Relaxed crystal structures

YCo(BO3)2 (R-3), relaxed in r2SCAN+U:
{"group": "R-3", "cell": {"a": 4.688, "c": 15.344}, "sites": [["Y", "3a", 0, 0, 0], ["Co", "3b", 0, 0, 0.5], ["B", "6c", 0, 0, 0.2353], ["O", "18f", 0.0239, 0.3933, 0.907]]}

YCo(BO3)2 (C2/c), relaxed in r2SCAN+U:
{"group": "C2/c", "cell": {"a": 8.847, "b": 8.268, "c": 4.891, "beta": 105.81}, "sites": [["Y", "4e", 0, 0.3193, 0.25], ["Co", "4e", 0, 0.9064, 0.25], ["B", "8f", 0.2882, 0.0895, 0.2163], ["O", "8f", 0.1161, 0.0832, 0.1408], ["O", "8f", 0.3545, 0.2454, 0.3133], ["O", "8f", 0.3484, 0.0238, -0.0157]]}

YCo(BO3)2 (Pbcn), relaxed in r2SCAN+U:
{"group": "Pbcn", "cell": {"a": 8.714, "b": 8.459, "c": 4.896}, "sites": [["Y", "4c", 0, 0.3231, 0.25], ["Co", "4c", 0, 0.8993, 0.25], ["B", "8d", 0.286, 0.0872, 0.1481], ["O", "8d", 0.121, 0.0887, 0.1148], ["O", "8d", 0.3569, 0.2407, 0.1134], ["O", "8d", 0.3476, 0.0218, 0.417]]}

YCo(BO3)2 (Pbcn), no spin, relaxed in r2SCAN+U:
{"group": "Pbcn", "cell": {"a": 8.531, "b": 8.334, "c": 4.844}, "sites": [["Y", "4c", 0, 0.3179, 0.25], ["Co", "4c", 0, 0.9061, 0.25], ["B", "8d", 0.2876, 0.0876, 0.1417], ["O", "8d", 0.1155, 0.0819, 0.101], ["O", "8d", 0.3513, 0.2467, 0.1078], ["O", "8d", 0.3488, 0.0215, 0.4089]]}

YCo(BO3)2 (C2), relaxed in r2SCAN+U:
{"group": "C2", "cell": {"a": 7.673, "b": 9.615, "c": 7.902, "beta": 133.48}, "sites": [["Y", "2a", 0, 0, 0], ["Y", "2a", 0, 0.5202, 0], ["Co", "4c", 0.8223, 0.7097, 0.5446], ["B", "2b", 0, -0.018, 0.5], ["B", "2b", 0, 0.428, 0.5], ["B", "4c", 0.6874, 0.7575, 0.9551], ["O", "2b", 0, 0.8371, 0.5], ["O", "4c", 0.7905, 0.0527, 0.3853], ["O", "2b", 0, 0.5726, 0.5], ["O", "4c", 0.8826, 0.6759, 0.1133], ["O", "4c", 0.2192, 0.3622, 0.6254], ["O", "4c", 0.4689, 0.6909, 0.7978], ["O", "4c", 0.2816, 0.8979, 0.0296]]}

YCo(BO3)2 (P-31c), relaxed in r2SCAN+U:
{"group": "P-31c", "cell": {"a": 4.682, "c": 10.282}, "sites": [["Y", "2c", "1/3", "2/3", 0.25], ["Co", "2b", 0, 0, 0], ["B", "4f", "2/3", "1/3", 0.1008], ["O", "12i", 0.358, 0.0588, 0.1095]]}

YCo(BO3)2 (P2/c), relaxed in r2SCAN+U:
{"group": "P2/c", "cell": {"a": 5.574, "b": 4.476, "c": 8.693, "beta": 107.14}, "sites": [["Y", "2a", 0, 0, 0], ["Co", "2b", 0.5, 0.5, 0], ["B", "2f", 0.5, -0.0131, 0.25], ["B", "2e", 0, 0.6256, 0.25], ["O", "2f", 0.5, 0.2875, 0.25], ["O", "2e", 0, 0.9346, 0.25], ["O", "4g", 0.5886, 0.8366, 0.3949], ["O", "4g", 0.1224, 0.4983, 0.3947]]}

YCo(BO3)2 (P2/c), relaxed in r2SCAN+U:
{"group": "P2/c", "cell": {"a": 5.851, "b": 4.766, "c": 7.768, "beta": 106.15}, "sites": [["Y", "2a", 0, 0, 0], ["Co", "2b", 0.5, 0.5, 0], ["B", "2f", 0.5, -0.0271, 0.25], ["B", "2e", 0, 0.4952, 0.25], ["O", "2f", 0.5, 0.2593, 0.25], ["O", "2e", 0, 0.2108, 0.25], ["O", "4g", 0.6209, 0.8213, 0.401], ["O", "4g", 0.1605, 0.6379, 0.3851]]}

YCo(BO3)2 (P21/c), relaxed in r2SCAN+U:
{"group": "P2_1/n", "cell": {"a": 8.734, "b": 8.216, "c": 5.157, "beta": 106.5}, "sites": [["Y", "4e", -0.0024, 0.3275, 0.2232], ["Co", "4e", 0.0014, 0.9078, 0.2661], ["B", "4e", 0.2782, 0.1168, 0.1422], ["B", "4e", 0.2941, 0.8998, 0.7279], ["O", "4e", 0.1153, 0.0898, 0.1135], ["O", "4e", 0.1154, 0.9109, 0.6453], ["O", "4e", 0.3534, 0.2467, 0.292], ["O", "4e", 0.3534, 0.744, 0.8499], ["O", "4e", 0.3504, 0.0265, 0.9835], ["O", "4e", 0.362, 0.9543, 0.5307]]}

YCo(BO3)2 (C2/c), relaxed in r2SCAN+U:
{"group": "C2/c", "cell": {"a": 8.698, "b": 8.407, "c": 5.393, "beta": 105.25}, "sites": [["Y", "4e", 0, 0.3397, 0.25], ["Co", "4e", 0, 0.9076, 0.25], ["B", "8f", 0.2826, 0.1265, 0.1747], ["O", "8f", 0.1174, 0.1021, 0.1342], ["O", "8f", 0.3528, 0.253, 0.33], ["O", "8f", 0.3615, 0.0487, 0.0269]]}

YCo(BO3)2 (P-1), relaxed in r2SCAN+U:
{"group": "P-1", "cell": {"a": 6.005, "b": 6.144, "c": 5.326, "alpha": 105.02, "beta": 97.81, "gamma": 87.11}, "sites": [["Y", "2i", 0.6581, 0.3148, 0.2733], ["Co", "2i", 0.1114, 0.9152, 0.2525], ["B", "2i", 0.1527, 0.4014, 0.1522], ["B", "2i", 0.3809, 0.2027, 0.7372], ["O", "2i", 0.0162, 0.2201, 0.1283], ["O", "2i", 0.2046, 0.0312, 0.6476], ["O", "2i", 0.1137, 0.606, 0.3167], ["O", "2i", 0.5964, 0.1011, 0.8339], ["O", "2i", 0.3198, 0.3791, 0.9905], ["O", "2i", 0.4063, 0.3219, 0.5505]]}

LuCo(BO3)2 (R-3), relaxed in r2SCAN+U:
{"group": "R-3", "cell": {"a": 4.662, "c": 15.096}, "sites": [["Lu", "3a", 0, 0, 0], ["Co", "3b", 0, 0, 0.5], ["B", "6c", 0, 0, 0.2369], ["O", "18f", 0.0244, 0.3884, 0.9082]]}

LuCo(BO3)2 (P-1), relaxed in r2SCAN+U:
{"group": "P-1", "cell": {"a": 5.951, "b": 5.974, "c": 5.125, "alpha": 104.55, "beta": 99.72, "gamma": 86.11}, "sites": [["Lu", "2i", 0.658, 0.3112, 0.267], ["Co", "2i", 0.0979, 0.9158, 0.2513], ["B", "2i", 0.1603, 0.4006, 0.1603], ["B", "2i", 0.3883, 0.1999, 0.727], ["O", "2i", 0.02, 0.2121, 0.1324], ["O", "2i", 0.202, 0.0289, 0.634], ["O", "2i", 0.1068, 0.6133, 0.3175], ["O", "2i", 0.6022, 0.0993, 0.8375], ["O", "2i", 0.3193, 0.3823, 0.9884], ["O", "2i", 0.4023, 0.3247, 0.5335]]}

YCo(BO3)2 (P212121), relaxed in r2SCAN+U:
{"group": "P2_12_12_1", "cell": {"a": 4.369, "b": 7.016, "c": 11.715}, "sites": [["Y", "4a", 0.0541, 0.126, 0.3541], ["Co", "4a", 0.0208, 0.0806, 0.0434], ["B", "4a", 0.0264, 0.1939, 0.8491], ["B", "4a", 0.0539, 0.0607, 0.6465], ["O", "4a", 0.1226, 0.5211, 0.6086], ["O", "4a", 0.1872, 0.1697, 0.7418], ["O", "4a", 0.1911, 0.8574, 0.6644], ["O", "4a", 0.2053, 0.1266, 0.5424], ["O", "4a", 0.2305, 0.4354, 0.3525], ["O", "4a", 0.2362, 0.7907, 0.4368]]}

YAlB2O6 (P212121), relaxed in r2SCAN+U:
{"group": "P2_12_12_1", "cell": {"a": 4.377, "b": 7.034, "c": 11.72}, "sites": [["Y", "4a", 0.0591, 0.1298, 0.3551], ["Al", "4a", 0.0009, 0.079, 0.0431], ["B", "4a", 0.0233, 0.1931, 0.8489], ["B", "4a", 0.0666, 0.0593, 0.6466], ["O", "4a", 0.1261, 0.5191, 0.61], ["O", "4a", 0.1953, 0.1657, 0.7436], ["O", "4a", 0.1982, 0.8542, 0.6646], ["O", "4a", 0.2258, 0.1249, 0.5441], ["O", "4a", 0.2439, 0.4355, 0.3593], ["O", "4a", 0.2521, 0.7805, 0.4392]]}

YAlB2O6 (R-3), relaxed in r2SCAN+U:
{"group": "R-3", "cell": {"a": 4.7, "c": 15.267}, "sites": [["Y", "3a", 0, 0, 0], ["Al", "3b", 0, 0, 0.5], ["B", "6c", 0, 0, 0.2375], ["O", "18f", 0.0222, 0.3973, 0.9074]]}
